Relaxed crystal structures

KCu2Te2 (I4/mmm), relaxed in r2SCAN:
{"group": "I4/mmm", "cell": {"a": 4.086, "c": 15.44}, "sites": [["K", "2a", 0, 0, 0], ["Cu", "4d", 0, 0.5, 0.25], ["Te", "4e", 0, 0, 0.3556]]}

PdCu2Te (I4/mmm), relaxed in r2SCAN:
{"group": "I4/mmm", "cell": {"a": 3.897, "c": 19.749}, "sites": [["Pd", "2a", 0, 0, 0], ["Pd", "2b", 0, 0, 0.5], ["Cu", "8g", 0, 0.5, 0.0896], ["Te", "4e", 0, 0, 0.1745]]}

BaCu6Au2Te3 (P4mm), relaxed in r2SCAN:
{"group": "P4mm", "cell": {"a": 4.215, "c": 13.748}, "sites": [["Ba", "1b", 0.5, 0.5, 0], ["Te", "1a", 0, 0, 0.1463], ["Cu", "2c", 0.5, 0, 0.2602], ["Te", "1b", 0.5, 0.5, 0.3788], ["Cu", "2c", 0.5, 0, 0.4997], ["Au", "1a", 0, 0, 0.6134], ["Au", "1b", 0.5, 0.5, 0.6267], ["Cu", "2c", 0.5, 0, 0.7411], ["Te", "1a", 0, 0, 0.8603]]}

Cu4Au2Be2Te3 (P-4m2), relaxed in r2SCAN:
{"group": "P-4m2", "cell": {"a": 3.993, "c": 12.928}, "sites": [["Te", "1a", 0, 0, 0], ["Be", "2g", 0, 0.5, 0.1084], ["Te", "2f", 0.5, 0.5, 0.2194], ["Cu", "2g", 0, 0.5, 0.3627], ["Cu", "2g", 0, 0.5, 0.6472], ["Au", "1c", 0.5, 0.5, 0.5], ["Au", "1d", 0, 0, 0.5]]}

BaCu4Te2 (Cmmm), relaxed in PBEsol:
{"group": "Cmmm", "cell": {"a": 4.09, "b": 16.991, "c": 4.103}, "sites": [["Ba", "2a", 0, 0, 0], ["Te", "4j", 0, 0.3901, 0.5], ["Cu", "4j", 0, 0.2068, 0.5], ["Cu", "4i", 0, 0.2933, 0]]}

KCu3AuTe2 (P4/nmm), relaxed in r2SCAN:
{"group": "P4/nmm", "origin": 2, "cell": {"a": 4.11, "c": 18.663}, "sites": [["Cu", "2a", 0.75, 0.25, 0], ["Te", "2c", 0.25, 0.25, 0.0867], ["K", "2c", 0.25, 0.25, 0.7979], ["Te", "2c", 0.25, 0.25, 0.3193], ["Cu", "4f", 0.75, 0.25, 0.4047], ["Au", "2c", 0.25, 0.25, 0.5004]]}

BaCu3AuTe2 (P4/nmm), relaxed in PBEsol:
{"group": "P4/nmm", "origin": 2, "cell": {"a": 4.187, "c": 17.176}, "sites": [["Cu", "2a", 0.75, 0.25, 0], ["Te", "2c", 0.25, 0.25, 0.0919], ["Ba", "2c", 0.25, 0.25, 0.7984], ["Te", "2c", 0.25, 0.25, 0.3109], ["Cu", "4f", 0.75, 0.25, 0.4033], ["Au", "2c", 0.25, 0.25, 0.5036]]}

BaCu3AuTe2 (P21/m), relaxed in r2SCAN:
{"group": "P2_1/m", "cell": {"a": 4.265, "b": 4.253, "c": 17.452, "beta": 91.19}, "sites": [["Cu", "2e", 0.6986, 0.25, -0.001], ["Te", "2e", 0.2207, 0.25, 0.0901], ["Ba", "2e", 0.2733, 0.25, 0.7972], ["Te", "2e", 0.2355, 0.25, 0.3138], ["Cu", "2e", 0.7436, 0.25, 0.4063], ["Cu", "2e", 0.7589, 0.25, 0.5935], ["Au", "2e", 0.2513, 0.25, 0.5053]]}

LaCuSnTe (P4/nmm), relaxed in PBEsol:
{"group": "P4/nmm", "origin": 2, "cell": {"a": 4.314, "c": 10.39}, "sites": [["Sn", "2a", 0.75, 0.25, 0], ["Cu", "2b", 0.75, 0.25, 0.5], ["La", "2c", 0.25, 0.25, 0.2438], ["Te", "2c", 0.25, 0.25, 0.6502]]}

KCu4Te2S (P4/mmm), relaxed in PBEsol:
{"group": "P4/mmm", "cell": {"a": 3.953, "c": 10.411}, "sites": [["K", "1a", 0, 0, 0], ["S", "1b", 0, 0, 0.5], ["Te", "2h", 0.5, 0.5, 0.2108], ["Cu", "4i", 0, 0.5, 0.3706]]}

CuPdTe2 (P-3m1), relaxed in PBEsol:
{"group": "P-3m1", "cell": {"a": 4.208, "c": 5.315}, "sites": [["Pd", "1a", 0, 0, 0], ["Cu", "1b", 0, 0, 0.5], ["Te", "2d", "1/3", "2/3", 0.254]]}

CuPtTe2 (P-3m1), relaxed in r2SCAN:
{"group": "P-3m1", "cell": {"a": 4.268, "c": 5.369}, "sites": [["Pt", "1a", 0, 0, 0], ["Cu", "1b", 0, 0, 0.5], ["Te", "2d", "1/3", "2/3", 0.2502]]}

CuNiTe2 (P-3m1), relaxed in r2SCAN:
{"group": "P-3m1", "cell": {"a": 4.095, "c": 5.339}, "sites": [["Ni", "1a", 0, 0, 0], ["Cu", "1b", 0, 0, 0.5], ["Te", "2d", "1/3", "2/3", 0.2368]]}

Cu2PdTe3 (P63/mmc), relaxed in r2SCAN:
{"group": "P6_3/mmc", "cell": {"a": 4.234, "c": 16.203}, "sites": [["Pd", "2a", 0, 0, 0], ["Cu", "4e", 0, 0, 0.1713], ["Te", "4f", "1/3", "2/3", 0.0821], ["Te", "2d", "1/3", "2/3", 0.75]]}
